Relaxed crystal structures

TiPtAl (P63/mmc), no spin, relaxed in r2SCAN:
{"group": "P6_3/mmc", "cell": {"a": 4.412, "c": 5.422}, "sites": [["Ti", "2a", 0, 0, 0], ["Pt", "2c", "1/3", "2/3", 0.25], ["Al", "2d", "1/3", "2/3", 0.75]]}

VRuPt (Imm2), relaxed in r2SCAN:
{"group": "Imm2", "cell": {"a": 2.695, "b": 3.731, "c": 8.347}, "sites": [["V", "2a", 0, 0, 0], ["Pt", "2a", 0, 0, 0.3264], ["Ru", "2a", 0, 0, 0.6471]]}

MoNiPt (Imm2), relaxed in r2SCAN:
{"group": "Imm2", "cell": {"a": 2.709, "b": 3.772, "c": 8.024}, "sites": [["Mo", "2a", 0, 0, 0], ["Pt", "2a", 0, 0, 0.3265], ["Ni", "2a", 0, 0, 0.6579]]}

VRhPt (Cmmm), relaxed in r2SCAN:
{"group": "Cmmm", "cell": {"a": 11.423, "b": 3.847, "c": 3.843}, "sites": [["V", "4g", 0.3398, 0, 0], ["Pt", "4h", 0.1675, 0, 0.5], ["Rh", "2a", 0, 0, 0], ["Rh", "2c", 0.5, 0, 0.5]]}

VRuPt (Cmmm), relaxed in r2SCAN:
{"group": "Cmmm", "cell": {"a": 11.423, "b": 3.848, "c": 3.809}, "sites": [["V", "4g", 0.3458, 0, 0], ["Pt", "4h", 0.1677, 0, 0.5], ["Ru", "2a", 0, 0, 0], ["Ru", "2c", 0.5, 0, 0.5]]}

VRuPt (I41/amd), relaxed in r2SCAN:
{"group": "I4_1/amd", "origin": 1, "cell": {"a": 3.832, "c": 22.819}, "sites": [["V", "8e", 0, 0, 0.0775], ["Pt", "8e", 0, 0, 0.4164], ["Ru", "8e", 0, 0, 0.2508]]}
